Relaxed structures from a DFT study of one HCl molecule in densified amorphous SiO2

They can include metastable forms, forms that only their symmetry keeps from distorting, and reference structures, such as a clean host or a free molecule. Many lattices were held, and may come from another functional. Learned potentials proposed many of the starting structures, and made any amorphous part.

A cell of the film with one added HCl (1 Cl, 1 H, 80 O and 40 Si atoms), relaxed in r2SCAN+rVV10:
122
Lattice="11.7493 -0.0662 -0.1625 -0.0661 11.8733 -0.0341 -0.1629 -0.0379 11.2884" pbc="T T T"
O 8.012 5.366 -0.051
O 3.141 7.269 0.06
Si 1.953 6.2 0.319
Si 9.501 5.041 0.547
O 0.61 7.111 0.488
Si 10.328 10.56 0.511
O 0.104 11.096 0.477
O 6.05 1.672 0.827
O 6.845 7.583 0.761
Si 3.521 8.653 0.776
O 10.391 8.959 0.78
O 2.332 9.744 0.931
O 6.253 10.994 1.101
Si 11.132 7.589 1.25
O 2.267 1.983 1.276
O 10.077 6.363 1.272
O 9.265 3.856 1.586
O 2.141 5.195 1.578
O 9.834 11.547 1.71
Si 5.899 0.465 1.945
O 3.787 8.145 2.309
O 4.366 0.567 2.443
O 11.63 1.765 2.401
Si 6.901 7.6 2.37
O 4.431 4.348 2.589
Si 1.5 1.837 2.672
Si 10.349 0.826 2.81
Si 2.831 4.538 2.892
O 6.307 6.2 2.92
O 8.397 7.854 2.944
O -0.011 8.022 2.865
O 6.075 8.912 2.89
Si 8.714 3.395 3.021
O 9.073 1.808 3.07
O 7.106 3.69 3.112
O 1.918 0.362 3.241
Si 5.839 4.704 3.34
O 6.69 0.294 3.354
O 2.112 3.154 3.411
Si 4.56 8.893 3.516
Si 3.449 -0.022 3.632
O 3.772 10.287 3.744
O 9.564 4.228 4.138
O 2.519 5.59 4.089
O 8.352 10.28 4.071
O 10.818 0.13 4.198
Si 8.632 8.702 4.315
Si -0.072 8.325 4.44
Si 7.156 11.262 4.549
O 10.155 8.496 4.776
O 5.394 4.626 4.884
O 4.825 8.148 4.944
O 0.891 9.571 4.886
O 3.6 0.724 5.07
O 0.385 4.494 5.236
O 0.501 7.033 5.2
Si 1.433 5.72 5.275
Si 10.617 3.962 5.351
O 7.537 8.159 5.401
O 6.095 10.339 5.407
Si 11.16 0.874 5.599
O 10.642 2.385 5.561
O 7.74 0.442 5.663
Si 6.076 8.755 5.832
O 1.02 1.034 6.005
Si 2.577 0.645 6.338
O 7.559 4.609 6.28
Si 5.944 4.538 6.378
Si 1.565 9.629 6.371
O 2.291 5.836 6.64
O 2.618 8.429 6.596
O 10.133 0.186 6.673
O 10.107 4.691 6.703
O 2.398 10.959 6.712
Si 8.588 0.562 7.006
O 5.318 3.237 7.112
O 5.56 5.851 7.194
O 8.291 2.088 7.438
Si 8.681 5.056 7.351
O 5.858 8.422 7.404
O 0.33 9.422 7.412
O 3.284 1.518 7.497
Si 2.548 7.132 7.566
O 8.736 6.63 7.722
Si 4.129 2.764 8.12
Si 5.401 7.069 8.207
O 3.069 4.005 8.273
O 8.681 9.216 8.258
O 8.001 11.612 8.272
O 3.834 7.13 8.521
O 1.314 7.283 8.581
O 8.307 4.271 8.737
Cl 0.201 0.276 8.828
Si 9.196 7.775 8.754
Si 0.414 8.59 8.801
H 10.838 0.811 8.939
Si 8.338 2.66 8.938
O 0.315 3.682 8.985
O 10.755 7.91 9.05
Si 8.208 10.376 9.284
Si 1.888 3.926 9.377
O 9.818 2.261 9.466
O 4.851 2.439 9.542
O 6.173 6.76 9.587
O 1.083 9.546 9.905
O 7.302 2.013 9.977
Si 11.049 3.146 10.022
O 6.857 9.872 10.031
O 2.376 2.568 10.102
O 5.351 -0.003 10.157
O 8.576 7.533 10.216
O 1.837 5.209 10.322
Si 5.822 1.537 10.463
O 9.277 10.752 10.455
O 2.15 0.065 10.819
O 10.441 4.452 10.769
Si 7.273 6.773 10.763
Si 5.645 10.48 10.908
Si 1.619 1.583 11.094
O 0.07 2.127 11.104
O 4.496 9.359 11.149
Si 1.327 10.553 11.134
